Relaxed structures: SrCd2PAs

In SrCd2PAs, one Cd atom in 12 was replaced by Ga or Au. All runs used one cell of 30 atoms, in which the atoms and the lattice relaxed.

Ga substituting for Cd in SrCd2PAs (P4mm), 1 in 12, relaxed in r2SCAN:
30
Lattice="-4.4061 -4.4776 -7.0644 4.4061 4.4776 -7.0644 8.7985 -4.4641 0" pbc="T T T"
P 2.267 -2.27 -11.474
P 6.845 -2.236 -11.325
Cd 4.485 -2.262 -10.174
Cd 2.22 -0.056 -10.167
Cd 6.583 0.065 -10.167
Cd 2.225 -4.487 -10.134
Cd 6.609 -4.539 -10.144
Cd 0.021 -2.297 -10.143
Ga 8.801 -2.228 -9.921
As 4.409 -4.483 -8.256
As 0 -0.03 -8.317
As 4.402 0.005 -8.293
As 8.803 0.039 -8.317
As -0.005 -4.473 -8.241
Sr 2.23 -2.226 -7.368
Sr 6.623 -2.222 -7.401
Sr 10.978 -2.233 -7.401
Sr 6.574 2.235 -7.368
Sr 2.199 -6.701 -7.274
Sr -2.208 -2.246 -7.274
P 2.13 -2.199 -4.41
P 6.58 -2.207 -4.436
P 2.223 2.216 -4.436
P 6.35 -6.697 -4.261
Cd 6.586 -4.394 -3.08
Cd -0.088 -2.207 -3.11
Cd 4.376 -2.172 -3.079
Cd 8.801 -2.228 -3.104
Cd 2.172 0.018 -3.07
As 8.786 -4.45 -1.192

Ga substituting for Cd in SrCd2PAs (P4mm), 1 in 12, relaxed in PBEsol:
30
Lattice="-4.3572 -4.4184 -6.9977 4.3572 4.4184 -6.9977 8.7005 -4.4048 0" pbc="T T T"
P 2.244 -2.239 -11.383
P 6.761 -2.207 -11.244
Cd 0.021 -2.257 -10.053
Cd 4.433 -2.232 -10.064
Cd 2.201 -0.052 -10.064
Cd 6.504 0.061 -10.064
Cd 6.526 -4.473 -10.037
Cd 2.196 -4.425 -10.029
Ga 8.703 -2.198 -9.834
As 0.002 -0.015 -8.223
As 4.353 0.005 -8.19
As 8.704 0.024 -8.223
As -0.005 -4.414 -8.15
As 4.358 -4.422 -8.149
Sr 2.199 -2.197 -7.32
Sr 6.543 -2.193 -7.34
Sr 10.862 -2.203 -7.34
Sr 6.506 2.206 -7.32
Sr 2.168 -6.613 -7.233
Sr -2.177 -2.215 -7.233
P 2.104 -2.17 -4.386
P 6.513 -2.18 -4.402
P 2.193 2.189 -4.402
P 6.287 -6.607 -4.246
Cd -0.085 -2.178 -3.066
Cd 4.327 -2.152 -3.056
Cd 8.703 -2.198 -3.051
Cd 6.522 -4.341 -3.039
Cd 2.152 0.016 -3.031
As 8.691 -4.393 -1.151

Au substituting for Cd in SrCd2PAs (P4mm), 1 in 12, relaxed in r2SCAN:
30
Lattice="-4.3745 -4.3808 -7.2333 4.3745 4.3808 -7.2333 8.7634 -4.3951 0" pbc="T T T"
P 6.388 -2.259 -11.787
Au 8.761 -2.202 -11.711
P 2.218 -2.082 -11.648
Cd 2.34 -4.333 -10.41
Cd 7.031 -0.165 -10.411
Cd 1.728 0.156 -10.411
Cd 6.721 -4.335 -10.32
Cd -0.007 -2.347 -10.328
Cd 4.35 -1.905 -10.201
As 4.397 -4.355 -8.473
As 0.005 -4.386 -8.436
As -0.04 -0.074 -8.367
As 8.798 0.064 -8.367
As 4.379 -0.005 -8.253
Sr 2.24 -6.553 -7.492
Sr 6.533 -6.613 -7.492
Sr 6.636 -2.188 -7.466
Sr 10.886 -2.217 -7.466
Sr 2.154 -2.189 -7.406
Sr 6.604 2.179 -7.406
P -2.004 -2.131 -4.553
P 6.561 -2.201 -4.462
P 2.197 2.191 -4.462
P 2.166 -2.308 -4.415
Cd 2.044 -0.057 -3.177
Cd 6.427 -4.451 -3.086
Cd 8.761 -2.202 -3.129
Cd 4.391 -2.044 -3.095
Cd 0.034 -2.485 -2.968
As -0.012 -0.035 -1.24

Au substituting for Cd in SrCd2PAs (P4mm), 1 in 12, relaxed in PBEsol:
30
Lattice="-4.3208 -4.3309 -7.1561 4.3208 4.3309 -7.1561 8.6524 -4.3416 0" pbc="T T T"
P 6.298 -2.216 -11.682
Au 8.651 -2.174 -11.487
P 2.194 -2.079 -11.544
Cd 2.258 -4.299 -10.276
Cd 6.838 -0.141 -10.265
Cd 1.811 0.134 -10.265
Cd 6.646 -4.277 -10.225
Cd -0.004 -2.274 -10.216
Cd 4.297 -1.962 -10.085
As 4.341 -4.307 -8.36
As 0.004 -4.334 -8.334
As -0.028 -0.068 -8.272
As 8.677 0.061 -8.272
As 4.324 -0.004 -8.185
Sr 2.208 -6.484 -7.434
Sr 6.451 -6.526 -7.434
Sr 6.551 -2.167 -7.409
Sr 10.75 -2.182 -7.409
Sr 2.128 -2.166 -7.348
Sr 6.52 2.159 -7.348
P -1.97 -2.122 -4.525
P 2.134 -2.26 -4.388
P 6.481 -2.181 -4.435
P 2.168 2.173 -4.435
Cd 6.335 -4.402 -3.069
Cd 8.651 -2.174 -3.092
Cd 4.332 -2.064 -3.059
Cd 2.07 -0.039 -3.12
Cd 0.031 -2.376 -2.929
As -0.013 -0.031 -1.204
